Relaxed point defects in YScS3 (R3c)

Each is one defect in a periodic cell, named by the atoms that it adds and removes. Nearby atoms may have rearranged, and its site needn't be the most stable one. Unless it was free, the lattice is the bulk crystal's, which may come from another functional.

Mg in place of one Sc atom (MgS30Sc9Y10, charge -1), relaxed in r2SCAN:
50
Lattice="0 -7.7197 -5.9633 10.0281 -5.7897 0 -3.3427 -9.6496 5.9633" pbc="T T T"
S 2.467 -11.478 -4.756
S 5.378 -9.501 -4.774
S 9.151 -11.464 -4.743
S 2.213 -7.982 -4.739
Y -0.007 -11.563 -3.665
Y 6.707 -11.58 -3.666
Sc 6.712 -15.451 -3.086
Sc 3.344 -9.621 -3.091
S 8 -17.227 -1.769
S 4.497 -15.699 -1.78
S 0.883 -13.407 -1.787
S 7.555 -13.417 -1.769
S 4.659 -11.415 -1.78
S 1.163 -9.912 -1.762
S 7.831 -9.912 -1.765
S 4.24 -7.619 -1.768
S 1.32 -5.633 -1.77
Y 6.681 -19.342 -0.671
Y 3.348 -13.507 -0.682
Y -0.002 -7.721 -0.683
Y 6.728 -7.696 -0.672
Sc 3.354 -17.369 -0.092
Sc -0.008 -11.58 -0.088
Sc 6.673 -11.579 -0.091
Sc 3.348 -5.783 -0.092
S 5.546 -17.602 1.195
S 2.457 -15.338 1.191
S -1.307 -13.358 1.201
S 5.372 -13.361 1.206
S 2.185 -11.837 1.206
S -0.891 -9.547 1.199
S 5.792 -9.548 1.195
S 2.024 -7.556 1.199
S 8.699 -7.57 1.229
S -1.153 -6.038 1.199
S 5.53 -6.048 1.217
Y -0.007 -15.456 2.304
Y 3.335 -9.646 2.3
Y 6.685 -15.443 2.395
Sc 6.673 -19.3 2.88
Sc 3.346 -13.524 2.899
Sc -0.023 -7.718 2.897
S 4.64 -15.239 4.201
S 1.144 -13.76 4.193
S -2.493 -11.52 4.198
S 4.22 -11.475 4.173
S 1.32 -9.489 4.181
S -2.148 -7.981 4.206
Y -0.038 -11.56 5.279
Mg -3.331 -9.653 5.929

Mg in place of one Sc atom (MgS30Sc9Y10, charge +1), relaxed in r2SCAN:
50
Lattice="0 -7.7197 -5.9633 10.0281 -5.7897 0 -3.3427 -9.6496 5.9633" pbc="T T T"
S 9.106 -11.448 -4.753
S 2.409 -11.342 -4.788
S 5.214 -9.434 -4.744
Y 6.683 -11.569 -3.695
Y -0.032 -11.587 -3.635
Sc 6.686 -15.458 -3.062
Sc 3.425 -9.833 -2.928
S 4.139 -7.62 -1.856
S 4.511 -15.748 -1.755
S 0.933 -13.396 -1.768
S 7.558 -13.406 -1.794
S 1.154 -9.869 -1.81
S 1.317 -5.658 -1.792
S 8.009 -17.214 -1.729
S 4.684 -11.505 -1.729
S 7.788 -9.945 -1.748
Y -0.022 -7.727 -0.676
Y 6.63 -7.734 -0.698
Y 6.669 -19.266 -0.593
Y 3.368 -13.594 -0.623
Sc 3.323 -17.391 -0.09
Sc 0.02 -11.564 -0.067
Sc 3.328 -5.757 -0.092
Sc 6.718 -11.624 -0.047
Mg 9.69 -5.867 0.018
S -1.246 -16.877 0.266
S 5.495 -17.635 1.24
S 2.476 -15.379 1.229
S 2.208 -11.875 1.219
S 5.818 -9.581 1.195
S -0.851 -9.54 1.243
S 8.633 -7.656 1.227
S 2.085 -7.579 1.169
S 5.5 -6.051 1.201
S 5.436 -13.407 1.28
S -1.333 -13.258 1.262
S -1.178 -6.122 1.327
Y 0.021 -15.317 2.305
Y 3.395 -9.702 2.29
Y 6.714 -15.557 2.385
Sc 6.632 -19.327 2.933
Sc 3.395 -13.53 2.909
Sc 0.197 -7.705 2.852
S 1.385 -9.524 4.135
S 4.645 -15.291 4.181
S 1.174 -13.764 4.205
S -2.563 -11.55 4.247
S 4.236 -11.513 4.216
S -1.864 -8.086 4.522
Y -0.047 -11.58 5.154

Mg in place of one Sc atom (MgS30Sc9Y10, charge +3), loosely relaxed in r2SCAN:
50
Lattice="0 -7.7197 -5.9633 10.0281 -5.7897 0 -3.3427 -9.6496 5.9633" pbc="T T T"
S 5.331 -9.544 -4.854
S 2.471 -11.483 -4.755
S 9.199 -11.509 -4.785
S 1.949 -8.039 -4.624
Y 0.052 -11.81 -3.653
Y 6.773 -11.619 -3.72
S 0.375 -8.741 -3.437
Sc 3.585 -9.779 -3.148
Sc 6.441 -15.436 -2.957
S 8.044 -17.123 -1.885
S 1.255 -9.846 -1.855
S 4.356 -15.707 -1.783
S 7.533 -13.459 -1.81
S 0.807 -13.434 -1.763
S 4.68 -11.486 -1.803
S 7.818 -9.937 -1.766
S 4.077 -7.674 -1.817
S 1.333 -5.536 -1.713
Y 6.517 -7.749 -0.906
Y 6.629 -19.264 -0.738
Y 3.269 -13.509 -0.656
Y -0.037 -7.604 -0.673
Sc 3.283 -17.385 -0.107
Sc 6.655 -11.589 -0.093
Sc -0.152 -11.647 -0.03
Sc 3.336 -5.821 -0.04
S 2.095 -11.795 1.125
S -0.905 -9.538 1.13
S 5.676 -6.114 1.131
S 5.473 -17.645 1.172
S 2.4 -15.362 1.203
S -1.388 -13.352 1.202
S 5.314 -13.339 1.182
S 5.907 -9.474 1.181
S 2.003 -7.558 1.212
S -1.208 -6.071 1.191
Y 3.325 -9.695 2.25
Y 6.647 -15.461 2.252
Y -0.019 -15.344 2.361
Sc 6.624 -19.279 2.89
Sc 3.369 -13.544 2.883
Sc -0.026 -7.817 2.88
S 4.172 -11.477 4.14
S -2.219 -7.88 4.052
S 4.607 -15.317 4.155
S 1.197 -13.837 4.221
S 1.242 -9.561 4.19
S -2.608 -11.476 4.266
Y -0.088 -11.715 5.138
Mg 6.668 -15.169 5.552

Mg in place of one Sc atom (MgS30Sc9Y10, charge +2, atomic moments summing to 0.7 μB), loosely relaxed in r2SCAN:
50
Lattice="0 -7.7197 -5.9633 10.0281 -5.7897 0 -3.3427 -9.6496 5.9633" pbc="T T T"
S 5.372 -9.571 -4.875
S 9.179 -11.519 -4.762
S 2.221 -7.968 -4.841
Y 6.736 -11.611 -3.688
Y 0.049 -11.827 -3.628
S 0.107 -8.984 -3.269
Sc 3.503 -9.681 -3.242
Sc 6.475 -15.434 -2.94
S 8.016 -17.178 -1.847
S 4.373 -15.692 -1.79
S 4.631 -11.395 -1.807
S 1.238 -9.931 -1.804
S 7.808 -9.913 -1.758
S 4.088 -7.664 -1.816
S 1.32 -5.588 -1.758
S 0.825 -13.473 -1.748
S 7.444 -13.431 -1.747
Y 6.524 -7.706 -0.9
Y 6.613 -19.293 -0.703
Y 3.303 -13.476 -0.659
Y -0.064 -7.657 -0.721
Sc 3.293 -17.383 -0.114
Sc 6.629 -11.561 -0.087
Sc 3.315 -5.797 -0.079
Sc -0.139 -11.657 -0.03
S 2.103 -11.794 1.137
S -0.93 -9.55 1.136
S 5.474 -17.63 1.181
S 2.441 -15.354 1.205
S -1.389 -13.357 1.211
S 5.317 -13.325 1.202
S 5.929 -9.446 1.185
S 1.994 -7.57 1.173
S -1.202 -6.07 1.155
S 5.656 -6.109 1.153
S 2.448 -3.76 1.172
Y 3.342 -9.676 2.231
Y 6.633 -15.451 2.299
Y -0.022 -15.398 2.3
Sc -0.025 -7.808 2.85
Sc 6.623 -19.297 2.89
Sc 3.357 -13.552 2.907
S -2.212 -7.866 4.044
S 4.187 -11.459 4.123
S 1.287 -9.535 4.14
S 4.645 -15.271 4.229
S 1.175 -13.831 4.203
S -2.602 -11.493 4.243
Y -0.078 -11.648 5.132
Mg -3.196 -9.4 5.659
